Relaxed structures: Fm-3m Li2Te(110) on C2/m Ga2O3(100)

3 cells of Li2Te(110) on 5 of Ga2O3(100), with [001] along [011]; the film is strained by +1.9% and −2.9% in the plane and +0.3% along its normal. The learned potential PET-MAD placed the film on the substrate, for up to three pairs of terminations. DFT then relaxed up to 6 Å on each side of the interface, with the rest of the substrate held and the rest of the film rigid, and the same atoms of each slab alone.

The interface (80 Ga, 48 Li, 120 O and 24 Te atoms), relaxed in r2SCAN+rVV10:
272
Lattice="3.0397 5.807 0 -12.1587 5.807 0 0 0 56" pbc="T T F"
O -1.522 1.219 7.583
O -7.599 4.522 7.602
O -4.56 4.522 7.602
O -1.52 4.522 7.602
O 1.52 4.522 7.602
O -10.641 7.026 7.583
O -7.601 7.026 7.583
O -4.562 7.026 7.583
O -1.522 7.026 7.583
O -7.599 10.329 7.602
Ga -9.121 5.777 7.86
Ga -6.081 5.777 7.86
Ga -3.042 5.777 7.86
Ga -0.002 5.777 7.86
Ga -9.121 11.584 7.86
Ga -4.56 2.866 8.461
Ga -1.52 2.866 8.461
Ga -10.639 8.673 8.461
Ga -7.6 8.673 8.461
Ga -4.56 8.673 8.461
O -3.04 2.854 9.523
O -0.001 2.854 9.523
O -9.12 8.661 9.523
O -6.08 8.661 9.523
O -3.04 8.661 9.523
O -9.119 5.8 9.751
O -6.079 5.8 9.751
O -3.04 5.8 9.751
O 0 5.8 9.751
O -9.119 11.607 9.751
Ga -10.639 5.769 10.765
Ga -7.599 5.769 10.765
Ga -4.559 5.769 10.765
Ga -1.52 5.769 10.765
Ga 1.52 5.769 10.765
Ga -6.081 2.958 11.472
Ga -3.042 2.958 11.472
Ga -0.002 2.958 11.472
Ga -9.121 8.765 11.472
Ga -6.081 8.765 11.472
O -7.601 4.153 11.607
O -4.561 4.153 11.607
O -1.522 4.153 11.607
O 1.518 4.153 11.607
O -7.601 9.96 11.607
O -1.521 1.573 11.676
O -10.64 7.38 11.676
O -7.6 7.38 11.676
O -4.56 7.38 11.676
O -1.521 7.38 11.676
O -3.04 2.749 13.495
O 0 2.749 13.495
O -9.119 8.556 13.495
O -6.079 8.556 13.495
O -3.04 8.556 13.495
O 0 0.141 13.583
O -9.119 5.948 13.583
O -6.079 5.948 13.583
O -3.04 5.948 13.583
O 0 5.948 13.583
Ga -1.52 1.353 13.663
Ga -10.639 7.16 13.663
Ga -7.599 7.16 13.663
Ga -4.559 7.16 13.663
Ga -1.52 7.16 13.663
Ga -6.079 4.341 14.471
Ga -3.04 4.341 14.471
Ga 0 4.341 14.471
Ga -9.119 10.148 14.471
Ga -6.079 10.148 14.471
O -7.599 4.299 15.51
O -4.559 4.299 15.51
O -1.52 4.299 15.51
O 1.52 4.299 15.51
O -7.599 10.106 15.51
O -1.52 1.485 15.593
O -10.639 7.292 15.593
O -7.599 7.292 15.593
O -4.559 7.292 15.593
O -1.52 7.292 15.593
Ga 0 1.442 16.632
Ga -9.119 7.249 16.632
Ga -6.079 7.249 16.632
Ga -3.04 7.249 16.632
Ga 0 7.249 16.632
Ga -7.599 4.431 17.44
Ga -4.559 4.431 17.44
Ga -1.52 4.431 17.44
Ga 1.52 4.431 17.44
Ga -7.599 10.237 17.44
O -9.119 5.643 17.52
O -6.079 5.643 17.52
O -3.04 5.643 17.52
O 0 5.643 17.52
O -9.119 11.45 17.52
O -6.079 3.035 17.608
O -3.04 3.035 17.608
O 0 3.035 17.608
O -9.119 8.842 17.608
O -6.079 8.842 17.608
O -7.599 4.206 19.436
O -4.559 4.206 19.436
O -1.52 4.206 19.436
O 1.52 4.206 19.436
O -7.599 10.013 19.436
O -1.52 1.599 19.524
O -10.639 7.405 19.524
O -7.599 7.406 19.524
O -4.559 7.405 19.524
O -1.52 7.405 19.524
Ga -3.04 2.811 19.604
Ga 0 2.811 19.604
Ga -9.119 8.618 19.604
Ga -6.079 8.618 19.604
Ga -3.04 8.618 19.604
Ga -10.639 5.799 20.412
Ga -7.599 5.799 20.412
Ga -4.559 5.799 20.412
Ga -1.52 5.799 20.412
Ga 1.52 5.799 20.412
O -6.079 2.942 21.535
O -3.04 2.942 21.535
O 0 2.942 21.535
O -9.119 5.756 21.451
O -6.079 5.756 21.451
O -3.04 5.756 21.451
O 0 5.756 21.451
O -9.119 8.749 21.535
O -6.079 8.749 21.535
O -9.119 11.563 21.451
Ga -4.559 2.9 22.573
Ga -1.52 2.9 22.573
Ga -10.639 8.707 22.573
Ga -7.599 8.707 22.573
Ga -4.559 8.707 22.573
Ga 0 0.081 23.381
Ga -9.119 5.888 23.381
Ga -6.079 5.888 23.381
Ga -3.04 5.888 23.381
Ga 0 5.888 23.381
O -1.52 1.293 23.461
O -7.599 4.492 23.549
O -4.559 4.492 23.549
O -1.52 4.492 23.549
O 1.52 4.492 23.549
O -10.639 7.1 23.461
O -7.599 7.1 23.461
O -4.559 7.1 23.461
O -1.52 7.1 23.461
O -7.599 10.299 23.549
O -0.007 3.087 25.443
O -9.119 5.654 25.355
O -6.073 5.66 25.376
O -3.03 5.676 25.389
O -0.015 5.679 25.388
O -9.111 8.893 25.411
O -6.074 8.878 25.447
O -9.119 11.471 25.364
O -6.068 3.064 25.498
O -3.056 3.074 25.469
Ga 1.517 4.282 25.541
Ga -7.593 10.085 25.546
Ga -7.592 4.264 25.554
Ga -4.558 4.281 25.564
Ga -1.531 4.279 25.557
Ga -9.114 7.277 26.237
Ga -0.007 1.464 26.277
Ga -6.066 7.271 26.305
Ga -3 7.259 26.38
Ga -0.049 7.277 26.355
O -1.524 1.445 27.296
O -7.619 7.202 27.288
O -4.557 7.238 27.339
O -10.619 7.265 27.271
O -7.617 4.418 27.5
O -4.555 4.391 27.516
O -1.526 4.4 27.506
O 1.535 4.353 27.476
O -1.516 7.239 27.467
O -7.592 10.199 27.483
Ga -6.09 4.397 28.524
Ga 0.013 4.356 28.504
Ga -9.109 10.164 28.54
Ga -9.131 4.389 28.558
Ga -3.039 4.382 28.581
Ga -1.49 1.459 29.179
Ga -10.65 7.301 29.155
Ga -7.601 7.257 29.172
Ga -4.588 7.29 29.235
O 0.03 0.247 29.265
O -6.121 8.502 29.283
O -2.966 2.718 29.426
O -9.109 8.509 29.425
O 0.02 2.755 29.466
O 0.088 5.915 29.531
O -6.112 5.992 29.503
O -3.105 6.02 29.489
Ga -1.504 7.266 29.481
O -3.079 8.624 29.527
O -9.154 5.986 29.583
Li -6.022 3.491 31.411
Li 0.226 5.207 31.416
Li -9.586 5.609 31.688
Te 2.788 5.437 32.344
Te -1.365 7.271 32.298
Te -5.452 9.009 32.371
Li -4.037 6.767 32.633
Li -8.132 8.907 32.561
Li -1.692 1.834 32.697
Li -7.654 4.747 34.529
Te -8.946 7.218 34.494
Li 0.5 0.96 34.626
Te -0.826 3.407 34.609
Li 1.909 3.938 34.553
Te -4.904 5.278 34.618
Li -2.125 5.762 34.646
Li -3.608 2.942 34.655
Li -6.206 7.687 34.679
Li -1.606 1.946 36.885
Li -5.659 3.882 36.885
Li -0.064 4.804 36.884
Te 2.711 5.311 36.885
Li -9.712 5.817 36.885
Li -4.117 6.74 36.884
Te -1.342 7.247 36.885
Li -8.17 8.675 36.884
Te -5.395 9.182 36.885
Li 0.442 0.933 39.183
Li -3.611 2.869 39.183
Te -0.835 3.376 39.183
Li 1.94 3.882 39.184
Li -7.664 4.804 39.183
Te -4.888 5.311 39.183
Li -2.113 5.817 39.184
Te -8.941 7.247 39.183
Li -6.165 7.753 39.184
Li -1.606 1.946 41.482
Li -5.659 3.882 41.482
Li -0.064 4.804 41.481
Te 2.711 5.311 41.481
Li -9.712 5.817 41.482
Li -4.117 6.74 41.481
Te -1.342 7.247 41.481
Li -8.17 8.675 41.481
Te -5.395 9.182 41.481
Li 0.442 0.933 43.78
Li -3.611 2.869 43.78
Te -0.835 3.376 43.78
Li 1.94 3.882 43.78
Li -7.664 4.804 43.78
Te -4.888 5.311 43.78
Li -2.113 5.817 43.78
Te -8.941 7.247 43.78
Li -6.165 7.753 43.78
Li -1.593 1.966 46.067
Li -5.646 3.902 46.067
Li -0.084 4.781 46.073
Te 2.711 5.311 46.093
Li -9.698 5.838 46.067
Li -4.136 6.716 46.073
Te -1.342 7.247 46.093
Li -8.189 8.652 46.073
Te -5.395 9.182 46.093
Li 0.548 1.098 48.181
Li -3.505 3.034 48.181
Li 1.831 3.716 48.183
Li -7.558 4.97 48.181
Li -2.222 5.652 48.183
Li -6.275 7.587 48.183
Te -0.837 3.375 48.351
Te -4.89 5.311 48.351
Te -8.943 7.246 48.351

The strained slab of Fm-3m Li2Te(110) alone (48 Li and 24 Te atoms), relaxed in r2SCAN+rVV10:
72
Lattice="3.0397 5.807 0 -12.1587 5.807 0 0 0 30.24" pbc="T T F"
Te 2.713 5.344 7.104
Te -1.342 7.279 7.107
Te -5.393 9.214 7.102
Li -1.714 1.814 7.275
Li -5.763 3.751 7.271
Li 0.045 5.001 7.283
Li -9.819 5.686 7.274
Li -4.006 6.936 7.279
Li -8.061 8.874 7.279
Li 0.434 0.951 9.379
Li -3.621 2.881 9.38
Te -0.832 3.409 9.359
Li 1.959 3.938 9.388
Li -7.675 4.813 9.378
Te -4.885 5.343 9.361
Li -2.09 5.871 9.386
Te -8.939 7.28 9.361
Li -6.146 7.808 9.382
Li -1.604 1.979 11.672
Li -5.657 3.915 11.672
Li -0.062 4.837 11.672
Te 2.713 5.344 11.672
Li -9.71 5.85 11.672
Li -4.115 6.773 11.672
Te -1.34 7.28 11.672
Li -8.168 8.709 11.672
Te -5.393 9.215 11.672
Li 0.444 0.966 13.97
Li -3.609 2.902 13.97
Te -0.833 3.409 13.97
Li 1.942 3.915 13.971
Li -7.662 4.837 13.97
Te -4.886 5.344 13.97
Li -2.111 5.85 13.971
Te -8.939 7.28 13.97
Li -6.164 7.786 13.971
Li -1.604 1.979 16.269
Li -5.657 3.915 16.269
Li -0.062 4.837 16.268
Te 2.713 5.344 16.269
Li -9.71 5.85 16.269
Li -4.115 6.773 16.268
Te -1.34 7.28 16.269
Li -8.168 8.709 16.268
Te -5.393 9.215 16.269
Li 0.444 0.966 18.567
Li -3.609 2.902 18.567
Te -0.833 3.409 18.567
Li 1.942 3.915 18.568
Li -7.662 4.837 18.567
Te -4.886 5.344 18.567
Li -2.111 5.85 18.568
Te -8.939 7.28 18.567
Li -6.164 7.786 18.568
Li -1.591 2 20.854
Li -5.644 3.935 20.854
Li -0.082 4.814 20.86
Te 2.713 5.344 20.88
Li -9.697 5.871 20.854
Li -4.135 6.749 20.86
Te -1.34 7.28 20.88
Li -8.188 8.685 20.86
Te -5.393 9.215 20.88
Li 0.55 1.131 22.968
Li -3.503 3.067 22.968
Li 1.833 3.749 22.971
Li -7.556 5.003 22.968
Li -2.22 5.685 22.971
Li -6.273 7.62 22.971
Te -0.835 3.408 23.138
Te -4.888 5.343 23.138
Te -8.941 7.279 23.138
